Relaxed structures: Fm-3m MgO(100) on R-3m Bi2Te3(0001)

9 cells of MgO(100) on 5 of Bi2Te3(0001), with [001] along [1-210]; the film is strained by +5.0% and +1.0% in the plane and −1.3% along its normal. The learned potential PET-MAD placed the film on the substrate, for up to three pairs of terminations. DFT then relaxed up to 6 Å on each side of the interface, with the rest of the substrate held and the rest of the film rigid, and the same atoms of each slab alone.

The interface (30 Bi, 81 Mg, 81 O and 45 Te atoms), relaxed in r2SCAN+rVV10:
237
Lattice="4.3932 0 0 -2.1966 19.023 0 0 0 61.44" pbc="T T F"
Te 0.007 0.005 6.579
Te 2.204 3.81 6.579
Te 0.007 7.614 6.579
Te 2.204 11.419 6.579
Te 0.007 15.223 6.579
Bi 2.203 1.273 8.287
Bi 0.007 5.078 8.287
Bi 2.203 8.882 8.287
Bi 0.007 12.687 8.287
Bi 2.203 16.492 8.287
Te 0.003 2.54 10.351
Te 2.2 6.345 10.351
Te 0.003 10.149 10.351
Te 2.2 13.954 10.351
Te 0.003 17.759 10.351
Bi 0 0 12.387
Bi 2.197 3.805 12.387
Bi 0 7.609 12.387
Bi 2.197 11.414 12.387
Bi 0 15.218 12.387
Te 2.197 1.268 14.106
Te 0 5.073 14.106
Te 2.197 8.877 14.106
Te 0 12.682 14.106
Te 2.197 16.487 14.106
Te 0 2.536 17.119
Te 2.197 6.341 17.119
Te 0 10.146 17.119
Te 2.197 13.95 17.119
Te 0 17.755 17.119
Bi 0 0 18.837
Bi 2.197 3.805 18.837
Bi 0 7.609 18.837
Bi 2.197 11.414 18.837
Bi 0 15.218 18.837
Te 2.197 1.268 20.876
Te 0 5.073 20.876
Te 2.197 8.877 20.876
Te 0 12.682 20.876
Te 2.197 16.487 20.876
Bi 0 2.536 22.914
Bi 2.197 6.341 22.914
Bi 0 10.146 22.914
Bi 2.197 13.95 22.914
Bi 0 17.755 22.914
Te 0 0 24.633
Te 2.197 3.805 24.633
Te 0 7.609 24.633
Te 2.197 11.414 24.633
Te 0 15.218 24.633
Te 2.197 1.268 27.646
Te 0 5.073 27.646
Te 2.197 8.877 27.646
Te 0 12.682 27.646
Te 2.197 16.487 27.646
Bi 0 2.536 29.365
Bi 2.197 6.341 29.365
Bi 0 10.146 29.365
Bi 2.197 13.95 29.365
Bi 0 17.755 29.365
Te 0.019 0.004 31.402
Te 2.182 3.81 31.406
Te 0.007 7.612 31.402
Te 2.201 11.419 31.401
Te -0.014 15.222 31.401
Bi 2.169 1.27 33.443
Bi 0.026 5.076 33.447
Bi 2.188 8.88 33.444
Bi -0.01 12.685 33.44
Bi 2.22 16.486 33.442
Te 0.022 2.542 35.161
Te 2.183 6.352 35.161
Te 0.008 10.152 35.158
Te 2.202 13.955 35.157
Te -0.016 17.757 35.155
O 1.168 0.754 38.324
O 3.351 2.869 38.333
O 1.163 4.978 38.326
O 3.374 7.096 38.327
O 1.175 9.206 38.327
O -1.036 11.325 38.326
O 1.156 13.433 38.332
O -1.026 15.55 38.323
O 1.18 17.663 38.331
Mg 3.364 0.753 38.369
Mg 1.171 2.867 38.364
Mg 3.365 4.981 38.369
Mg 1.164 7.095 38.362
Mg -1.032 9.208 38.365
Mg 1.169 11.322 38.367
Mg -1.026 13.436 38.365
Mg 1.166 15.55 38.368
Mg -1.033 17.663 38.361
Mg 1.167 0.753 40.413
O 3.364 0.754 40.418
O 1.164 2.867 40.418
Mg 3.363 2.868 40.417
Mg 1.167 4.981 40.414
O 3.363 4.982 40.419
O 1.17 7.094 40.417
Mg 3.365 7.096 40.415
O -1.027 9.209 40.417
Mg 1.168 9.207 40.414
Mg -1.03 11.323 40.414
O 1.166 11.321 40.418
O -1.032 13.436 40.418
Mg 1.166 13.435 40.416
O 1.168 15.549 40.418
Mg -1.029 15.55 40.413
O -1.026 17.663 40.417
Mg 1.169 17.663 40.416
O 1.167 0.754 42.482
Mg 3.364 0.754 42.486
Mg 1.167 2.867 42.486
O 3.363 2.868 42.483
O 1.167 4.981 42.482
Mg 3.364 4.981 42.486
Mg 1.168 7.095 42.486
O 3.365 7.095 42.482
Mg -1.029 9.209 42.486
O 1.168 9.208 42.482
O -1.03 11.322 42.482
Mg 1.167 11.322 42.486
Mg -1.03 13.436 42.486
O 1.167 13.436 42.482
O -1.029 15.55 42.482
Mg 1.168 15.55 42.486
Mg -1.029 17.663 42.486
O 1.168 17.663 42.482
Mg 1.167 0.754 44.551
O 3.364 0.754 44.551
O 1.167 2.867 44.551
Mg 3.364 2.867 44.551
Mg 1.167 4.981 44.551
O 3.364 4.981 44.551
O 1.167 7.095 44.551
Mg 3.364 7.095 44.551
O -1.029 9.208 44.551
Mg 1.167 9.208 44.551
Mg -1.029 11.322 44.551
O 1.167 11.322 44.551
O -1.029 13.436 44.551
Mg 1.167 13.436 44.551
Mg -1.029 15.549 44.551
O 1.167 15.549 44.551
O -1.029 17.663 44.551
Mg 1.167 17.663 44.551
O 1.167 0.754 46.616
Mg 3.364 0.754 46.616
Mg 1.167 2.867 46.616
O 3.364 2.867 46.616
O 1.167 4.981 46.616
Mg 3.364 4.981 46.616
Mg 1.167 7.095 46.616
O 3.364 7.095 46.616
Mg -1.029 9.208 46.616
O 1.167 9.208 46.616
O -1.029 11.322 46.616
Mg 1.167 11.322 46.616
Mg -1.029 13.436 46.616
O 1.167 13.436 46.616
O -1.029 15.549 46.616
Mg 1.167 15.549 46.616
Mg -1.029 17.663 46.616
O 1.167 17.663 46.616
Mg 1.167 0.754 48.68
O 3.364 0.754 48.68
O 1.167 2.867 48.68
Mg 3.364 2.867 48.68
Mg 1.167 4.981 48.68
O 3.364 4.981 48.68
O 1.167 7.095 48.68
Mg 3.364 7.095 48.68
O -1.029 9.208 48.68
Mg 1.167 9.208 48.68
Mg -1.029 11.322 48.68
O 1.167 11.322 48.68
O -1.029 13.436 48.68
Mg 1.167 13.436 48.68
Mg -1.029 15.549 48.68
O 1.167 15.549 48.68
O -1.029 17.663 48.68
Mg 1.167 17.663 48.68
O 1.166 0.752 50.733
Mg 3.36 0.752 50.747
Mg 1.163 2.866 50.747
O 3.363 2.866 50.733
O 1.166 4.979 50.733
Mg 3.36 4.979 50.747
Mg 1.163 7.093 50.747
O 3.363 7.093 50.733
Mg -1.034 9.207 50.747
O 1.166 9.207 50.733
O -1.03 11.32 50.733
Mg 1.163 11.32 50.747
Mg -1.034 13.434 50.747
O 1.166 13.434 50.733
O -1.03 15.548 50.733
Mg 1.163 15.548 50.747
Mg -1.034 17.662 50.747
O 1.166 17.662 50.733
Mg 1.17 0.751 52.814
O 3.361 0.752 52.796
O 1.164 2.865 52.796
Mg 3.367 2.865 52.814
Mg 1.17 4.979 52.814
O 3.361 4.979 52.796
O 1.164 7.093 52.796
Mg 3.367 7.093 52.814
O -1.032 9.206 52.796
Mg 1.17 9.206 52.814
Mg -1.026 11.32 52.814
O 1.164 11.32 52.796
O -1.032 13.434 52.796
Mg 1.17 13.434 52.814
Mg -1.026 15.547 52.814
O 1.164 15.547 52.796
O -1.032 17.661 52.796
Mg 1.17 17.661 52.814
O 1.167 0.751 54.893
Mg 3.365 0.75 54.87
Mg 1.168 2.864 54.87
O 3.363 2.865 54.893
O 1.166 4.978 54.893
Mg 3.365 4.978 54.87
Mg 1.168 7.091 54.87
O 3.363 7.092 54.893
Mg -1.028 9.205 54.87
O 1.166 9.206 54.893
O -1.03 11.319 54.893
Mg 1.168 11.319 54.87
Mg -1.028 13.432 54.87
O 1.167 13.433 54.893
O -1.03 15.547 54.893
Mg 1.168 15.546 54.87
Mg -1.028 17.66 54.87
O 1.166 17.66 54.893

The strained slab of Fm-3m MgO(100) alone (81 Mg and 81 O atoms), relaxed in r2SCAN+rVV10:
162
Lattice="4.3932 0 0 -2.1966 19.023 0 0 0 30.24" pbc="T T F"
O 1.17 0.756 6.829
O 3.366 2.869 6.829
O 1.17 4.983 6.829
O 3.366 7.097 6.829
O 1.17 9.21 6.829
O -1.027 11.324 6.829
O 1.17 13.438 6.829
O -1.027 15.552 6.829
O 1.17 17.665 6.829
Mg 3.367 0.756 6.873
Mg 1.17 2.869 6.873
Mg 3.367 4.983 6.873
Mg 1.17 7.097 6.873
Mg -1.026 9.21 6.873
Mg 1.17 11.324 6.873
Mg -1.027 13.438 6.873
Mg 1.17 15.551 6.873
Mg -1.027 17.665 6.873
Mg 1.17 0.756 8.916
O 3.367 0.756 8.925
O 1.17 2.869 8.925
Mg 3.367 2.869 8.916
Mg 1.17 4.983 8.916
O 3.367 4.983 8.925
O 1.17 7.097 8.925
Mg 3.367 7.097 8.916
O -1.027 9.21 8.925
Mg 1.17 9.21 8.916
Mg -1.027 11.324 8.916
O 1.17 11.324 8.925
O -1.027 13.438 8.925
Mg 1.17 13.438 8.916
Mg -1.027 15.552 8.916
O 1.17 15.552 8.925
O -1.027 17.665 8.925
Mg 1.17 17.665 8.916
O 1.17 0.756 10.988
Mg 3.367 0.756 10.989
Mg 1.17 2.87 10.989
O 3.367 2.87 10.988
O 1.17 4.983 10.988
Mg 3.367 4.983 10.989
Mg 1.17 7.097 10.989
O 3.367 7.097 10.988
Mg -1.026 9.211 10.989
O 1.17 9.211 10.988
O -1.027 11.324 10.988
Mg 1.17 11.324 10.989
Mg -1.027 13.438 10.989
O 1.17 13.438 10.988
O -1.027 15.552 10.988
Mg 1.17 15.552 10.989
Mg -1.027 17.665 10.989
O 1.17 17.665 10.988
Mg 1.17 0.756 13.056
O 3.367 0.756 13.056
O 1.17 2.87 13.056
Mg 3.367 2.87 13.056
Mg 1.17 4.983 13.056
O 3.367 4.983 13.056
O 1.17 7.097 13.056
Mg 3.367 7.097 13.056
O -1.026 9.211 13.056
Mg 1.17 9.211 13.056
Mg -1.027 11.324 13.056
O 1.17 11.324 13.056
O -1.026 13.438 13.056
Mg 1.17 13.438 13.056
Mg -1.026 15.552 13.056
O 1.17 15.552 13.056
O -1.026 17.665 13.056
Mg 1.17 17.665 13.056
O 1.17 0.756 15.12
Mg 3.367 0.756 15.12
Mg 1.17 2.87 15.12
O 3.367 2.87 15.12
O 1.17 4.983 15.12
Mg 3.367 4.983 15.12
Mg 1.17 7.097 15.12
O 3.367 7.097 15.12
Mg -1.026 9.211 15.12
O 1.17 9.211 15.12
O -1.027 11.324 15.12
Mg 1.17 11.324 15.12
Mg -1.026 13.438 15.12
O 1.17 13.438 15.12
O -1.026 15.552 15.12
Mg 1.17 15.552 15.12
Mg -1.026 17.665 15.12
O 1.17 17.665 15.12
Mg 1.17 0.756 17.184
O 3.367 0.756 17.184
O 1.17 2.87 17.184
Mg 3.367 2.87 17.184
Mg 1.17 4.983 17.184
O 3.367 4.983 17.184
O 1.17 7.097 17.184
Mg 3.367 7.097 17.184
O -1.026 9.211 17.184
Mg 1.17 9.211 17.184
Mg -1.027 11.324 17.184
O 1.17 11.324 17.184
O -1.026 13.438 17.184
Mg 1.17 13.438 17.184
Mg -1.026 15.552 17.184
O 1.17 15.552 17.184
O -1.026 17.665 17.184
Mg 1.17 17.665 17.184
O 1.169 0.754 19.237
O 3.366 2.868 19.237
O 1.169 4.982 19.237
O 3.366 7.096 19.237
O 1.169 9.209 19.237
O -1.027 11.323 19.237
O 1.169 13.437 19.237
O -1.027 15.55 19.237
O 1.169 17.664 19.237
Mg 3.362 0.754 19.252
Mg 1.166 2.868 19.252
Mg 3.362 4.982 19.252
Mg 1.166 7.096 19.252
Mg -1.031 9.209 19.252
Mg 1.166 11.323 19.252
Mg -1.031 13.437 19.252
Mg 1.166 15.55 19.252
Mg -1.031 17.664 19.252
Mg 1.173 0.754 21.318
O 3.364 0.754 21.3
O 1.167 2.868 21.3
Mg 3.37 2.868 21.318
Mg 1.173 4.981 21.318
O 3.364 4.981 21.3
O 1.167 7.095 21.3
Mg 3.37 7.095 21.318
O -1.03 9.209 21.3
Mg 1.173 9.209 21.318
Mg -1.024 11.322 21.318
O 1.167 11.322 21.3
O -1.03 13.436 21.3
Mg 1.173 13.436 21.318
Mg -1.024 15.55 21.318
O 1.167 15.55 21.3
O -1.03 17.663 21.3
Mg 1.173 17.663 21.318
O 1.169 0.753 23.397
Mg 3.368 0.753 23.374
Mg 1.171 2.866 23.374
O 3.366 2.867 23.397
O 1.169 4.981 23.397
Mg 3.368 4.98 23.374
Mg 1.171 7.094 23.374
O 3.366 7.095 23.397
Mg -1.026 9.207 23.374
O 1.169 9.208 23.397
O -1.027 11.322 23.397
Mg 1.171 11.321 23.374
Mg -1.026 13.435 23.374
O 1.169 13.435 23.397
O -1.027 15.549 23.397
Mg 1.171 15.549 23.374
Mg -1.026 17.662 23.374
O 1.169 17.663 23.397
